Relaxed structures: P63/mmc Nb2GaC(0001) on R-3m NaErS2(10-14)

15 cells of Nb2GaC(0001) on 4 of NaErS2(10-14), with [2-750] along [4-40-1]; the film is strained by +0.2% and −2.1% in the plane and +0.9% along its normal. The learned potential PET-MAD placed the film on the substrate, for up to three pairs of terminations. DFT then relaxed up to 6 Å on each side of the interface, with the rest of the substrate held and the rest of the film rigid, and the same atoms of each slab alone.

The interface (30 C, 28 Er, 30 Ga, 28 Na, 60 Nb and 56 S atoms), relaxed in r2SCAN+rVV10:
232
Lattice="7.828 7.9543 0 -7.828 7.9543 0 0 0 44.8" pbc="T T F"
S -5.868 6.401 6.875
S -1.954 6.401 6.875
S 1.96 6.401 6.875
S 5.874 6.401 6.875
Na -3.911 4.329 7.002
Na 0.003 4.329 7.002
Na 3.917 4.329 7.002
Na 0.003 12.283 7.002
S -1.956 2.152 7.082
S 1.958 2.152 7.082
S -1.956 10.106 7.082
S 1.958 10.106 7.082
Er 0.001 0.222 7.169
Er -3.913 8.177 7.169
Er 0.001 8.177 7.169
Er 3.915 8.177 7.169
S 0 0.381 9.815
Er -1.957 2.307 9.815
Er 1.957 2.307 9.815
Na -5.872 6.241 9.808
Na -1.958 6.241 9.808
Na 1.956 6.241 9.808
Na 5.87 6.241 9.808
S -3.914 8.335 9.815
S 0 8.335 9.815
S 3.914 8.335 9.815
Er -1.957 10.262 9.815
Er 1.957 10.262 9.815
S -3.915 4.182 9.907
S -0.001 4.182 9.907
S 3.913 4.182 9.907
S -0.001 12.136 9.907
S -1.957 2.354 12.583
S 1.957 2.354 12.583
S -1.957 10.308 12.583
S 1.957 10.308 12.583
Na 0 0.251 12.662
Er -3.914 4.228 12.662
Er 0 4.228 12.662
Er 3.914 4.228 12.662
S -5.871 6.102 12.741
S -1.957 6.102 12.741
S 1.957 6.102 12.741
S 5.871 6.102 12.741
Na -3.914 8.205 12.662
Na 0 8.205 12.662
Na 3.914 8.205 12.662
Er 0 12.182 12.662
S -3.914 4.28 15.372
S 0 4.28 15.372
S 3.914 4.28 15.372
S 0 12.234 15.372
S 0 0.073 15.53
Na -1.957 2.177 15.451
Na 1.957 2.177 15.451
Er -5.871 6.154 15.451
Er -1.957 6.154 15.451
Er 1.957 6.154 15.451
Er 5.871 6.154 15.451
S -3.914 8.028 15.53
S 0 8.028 15.53
S 3.914 8.028 15.53
Na -1.957 10.131 15.451
Na 1.957 10.131 15.451
Er 0 0.125 18.241
Na -3.914 4.103 18.241
Na 0 4.103 18.241
Na 3.914 4.103 18.241
S -5.871 6.206 18.161
S -1.957 6.206 18.161
S 1.957 6.206 18.161
S 5.871 6.206 18.161
Er -3.914 8.08 18.241
Er 0 8.08 18.241
Er 3.914 8.08 18.241
Na 0 12.057 18.241
S -1.957 1.999 18.32
S 1.957 1.999 18.32
S -1.957 9.954 18.32
S 1.957 9.954 18.32
S -0.001 8.142 20.909
S -0.001 0.176 20.978
Na -5.873 5.997 20.957
Na 5.871 5.997 20.957
Na -1.954 6.062 20.996
Na 1.952 6.062 20.996
S -3.957 8.125 20.955
S 3.956 8.125 20.955
Er -2.005 10.031 21.035
Er 2.004 10.031 21.035
S -0.001 11.89 21.049
Er -1.937 2.093 21.097
Er 1.935 2.093 21.097
S -3.875 3.972 21.148
S -0.001 3.968 21.14
S 3.874 3.972 21.148
Na -0.002 8.13 23.556
Na -4.066 7.996 23.672
Na 4.064 7.995 23.672
S -2.053 9.985 23.685
S 2.05 9.985 23.685
Er -0.001 11.626 23.683
Na -0.001 15.77 23.679
Er -3.802 3.969 23.878
Er 3.799 3.97 23.878
Er -0.002 4.205 23.852
S -1.856 2.111 23.956
S 1.854 2.112 23.955
S -1.882 6.123 24.421
S 1.878 6.123 24.421
S -1.783 13.54 24.548
S 1.78 13.54 24.547
Nb -0.002 1.942 26.342
Nb -1.58 9.954 26.334
Nb 1.576 9.954 26.334
Nb -0.002 7.151 26.43
Nb -4.704 9.904 26.448
Nb 4.7 9.904 26.448
Nb -1.601 4.629 26.537
Nb 1.597 4.628 26.537
Nb -6.243 7.239 26.51
Nb -3.118 7.197 26.517
Nb 3.113 7.196 26.517
Nb 6.238 7.239 26.509
Nb -0.002 12.631 26.476
Nb -3.08 12.577 26.612
Nb 3.076 12.577 26.612
C -1.565 2.81 27.644
C 1.561 2.809 27.644
C -1.556 8.133 27.602
C 1.552 8.134 27.602
C -0.002 10.777 27.61
C -0.002 0.186 27.663
C -0.002 5.461 27.729
C -4.69 8.128 27.697
C 4.684 8.128 27.698
C -3.122 10.752 27.679
C 3.117 10.752 27.68
C -3.146 5.481 27.767
C 3.141 5.48 27.767
C -1.538 13.472 27.785
C 1.533 13.472 27.785
Nb -0.002 3.666 28.91
Nb -6.27 9.011 28.926
Nb -3.108 8.996 28.913
Nb -0.002 9.001 28.857
Nb 3.104 8.997 28.913
Nb 6.265 9.011 28.926
Nb -1.552 11.632 28.939
Nb 1.547 11.632 28.939
Nb -3.135 3.673 28.951
Nb 3.13 3.673 28.951
Nb -4.697 6.38 28.989
Nb -1.555 6.363 28.961
Nb 1.551 6.363 28.96
Nb 4.692 6.38 28.989
Nb -0.003 14.335 28.973
Ga -0.003 1.922 31.122
Ga -1.568 4.573 31.122
Ga 1.563 4.573 31.122
Ga -6.265 7.224 31.122
Ga -3.134 7.224 31.122
Ga -0.003 7.224 31.122
Ga 3.128 7.224 31.122
Ga 6.26 7.224 31.122
Ga -4.7 9.876 31.122
Ga -1.568 9.876 31.122
Ga 1.563 9.876 31.122
Ga 4.694 9.876 31.122
Ga -3.134 12.527 31.122
Ga -0.003 12.527 31.122
Ga 3.128 12.527 31.122
Nb -3.133 3.7 33.3
Nb -0.001 3.7 33.3
Nb 3.13 3.7 33.3
Nb -4.698 6.351 33.3
Nb -1.567 6.351 33.3
Nb 1.564 6.351 33.3
Nb 4.695 6.351 33.3
Nb -6.264 9.003 33.3
Nb -3.133 9.003 33.3
Nb -0.001 9.003 33.3
Nb 3.13 9.003 33.3
Nb 6.261 9.003 33.3
Nb -1.567 11.654 33.3
Nb 1.564 11.654 33.3
Nb -0.001 14.306 33.3
C -0.003 0.17 34.542
C -1.568 2.821 34.542
C 1.563 2.821 34.542
C -3.134 5.473 34.542
C -0.003 5.473 34.542
C 3.128 5.473 34.542
C -4.7 8.124 34.542
C -1.568 8.124 34.542
C 1.563 8.124 34.542
C 4.694 8.124 34.542
C -3.134 10.776 34.542
C -0.003 10.776 34.542
C 3.128 10.776 34.542
C -1.568 13.427 34.542
C 1.563 13.427 34.542
Nb -0.001 1.944 35.777
Nb -1.566 4.595 35.777
Nb 1.565 4.595 35.777
Nb -6.263 7.247 35.777
Nb -3.132 7.247 35.777
Nb -0.001 7.247 35.777
Nb 3.131 7.247 35.777
Nb 6.262 7.247 35.777
Nb -4.697 9.898 35.777
Nb -1.566 9.898 35.777
Nb 1.565 9.898 35.777
Nb 4.696 9.898 35.777
Nb -3.132 12.55 35.777
Nb -0.001 12.55 35.777
Nb 3.131 12.55 35.777
Ga -3.13 3.72 37.895
Ga 0.001 3.72 37.895
Ga 3.133 3.72 37.895
Ga -4.696 6.371 37.895
Ga -1.564 6.371 37.895
Ga 1.567 6.371 37.895
Ga 4.698 6.371 37.895
Ga -6.261 9.023 37.895
Ga -3.13 9.023 37.895
Ga 0.001 9.023 37.895
Ga 3.132 9.023 37.895
Ga 6.264 9.023 37.895
Ga -1.564 11.674 37.895
Ga 1.567 11.674 37.895
Ga 0.001 14.326 37.895

The strained slab of P63/mmc Nb2GaC(0001) alone (30 C, 30 Ga and 60 Nb atoms), relaxed in r2SCAN+rVV10:
120
Lattice="7.828 7.9543 0 -7.828 7.9543 0 0 0 25.6" pbc="T T F"
Nb -0.006 1.999 7.096
Nb -1.571 4.651 7.096
Nb 1.56 4.651 7.096
Nb -6.268 7.302 7.096
Nb -3.137 7.302 7.096
Nb -0.006 7.302 7.096
Nb 3.126 7.302 7.096
Nb 6.257 7.302 7.096
Nb -4.703 9.954 7.096
Nb -1.571 9.954 7.096
Nb 1.56 9.954 7.096
Nb 4.691 9.954 7.096
Nb -3.137 12.605 7.096
Nb -0.006 12.605 7.096
Nb 3.126 12.605 7.096
C -0.006 0.217 8.259
C -1.571 2.869 8.259
C 1.56 2.869 8.259
C -3.137 5.52 8.259
C -0.006 5.52 8.259
C 3.125 5.52 8.259
C -4.703 8.172 8.259
C -1.571 8.172 8.259
C 1.56 8.172 8.259
C 4.691 8.172 8.259
C -3.137 10.823 8.259
C -0.006 10.823 8.259
C 3.125 10.823 8.259
C -1.571 13.475 8.259
C 1.56 13.475 8.259
Nb -3.137 3.74 9.516
Nb -0.006 3.74 9.516
Nb 3.125 3.74 9.516
Nb -4.703 6.391 9.516
Nb -1.572 6.391 9.516
Nb 1.56 6.391 9.516
Nb 4.691 6.391 9.516
Nb -6.268 9.043 9.516
Nb -3.137 9.043 9.516
Nb -0.006 9.043 9.516
Nb 3.125 9.043 9.516
Nb 6.256 9.043 9.516
Nb -1.572 11.694 9.516
Nb 1.56 11.694 9.516
Nb -0.006 14.346 9.516
Ga -0.007 1.965 11.706
Ga -1.573 4.617 11.706
Ga 1.558 4.617 11.706
Ga -6.269 7.268 11.706
Ga -3.138 7.268 11.706
Ga -0.007 7.268 11.706
Ga 3.124 7.268 11.706
Ga 6.255 7.268 11.706
Ga -4.704 9.919 11.706
Ga -1.573 9.92 11.706
Ga 1.559 9.919 11.706
Ga 4.69 9.919 11.706
Ga -3.138 12.571 11.706
Ga -0.007 12.571 11.706
Ga 3.124 12.571 11.706
Nb -3.137 3.744 13.884
Nb -0.006 3.744 13.884
Nb 3.126 3.744 13.884
Nb -4.703 6.395 13.884
Nb -1.571 6.395 13.884
Nb 1.56 6.395 13.884
Nb 4.691 6.395 13.884
Nb -6.268 9.046 13.884
Nb -3.137 9.046 13.884
Nb -0.006 9.046 13.884
Nb 3.125 9.046 13.884
Nb 6.257 9.046 13.884
Nb -1.571 11.698 13.884
Nb 1.56 11.698 13.884
Nb -0.006 14.349 13.884
C -0.007 0.214 15.126
C -1.573 2.865 15.126
C 1.559 2.865 15.126
C -3.138 5.516 15.126
C -0.007 5.516 15.126
C 3.124 5.516 15.126
C -4.704 8.168 15.126
C -1.573 8.168 15.126
C 1.558 8.168 15.126
C 4.69 8.168 15.126
C -3.138 10.819 15.126
C -0.007 10.819 15.126
C 3.124 10.819 15.126
C -1.573 13.471 15.126
C 1.559 13.471 15.126
Nb -0.005 1.987 16.362
Nb -1.571 4.639 16.362
Nb 1.561 4.639 16.362
Nb -6.267 7.29 16.362
Nb -3.136 7.29 16.362
Nb -0.005 7.29 16.362
Nb 3.126 7.29 16.362
Nb 6.258 7.29 16.362
Nb -4.702 9.942 16.362
Nb -1.571 9.942 16.362
Nb 1.561 9.942 16.362
Nb 4.692 9.942 16.362
Nb -3.136 12.593 16.362
Nb -0.005 12.593 16.362
Nb 3.126 12.593 16.362
Ga -3.134 3.764 18.479
Ga -0.003 3.764 18.479
Ga 3.128 3.764 18.479
Ga -4.7 6.415 18.479
Ga -1.569 6.415 18.479
Ga 1.563 6.415 18.479
Ga 4.694 6.415 18.479
Ga -6.265 9.066 18.479
Ga -3.134 9.066 18.479
Ga -0.003 9.066 18.479
Ga 3.128 9.066 18.479
Ga 6.259 9.066 18.479
Ga -1.569 11.718 18.479
Ga 1.563 11.718 18.479
Ga -0.003 14.369 18.479
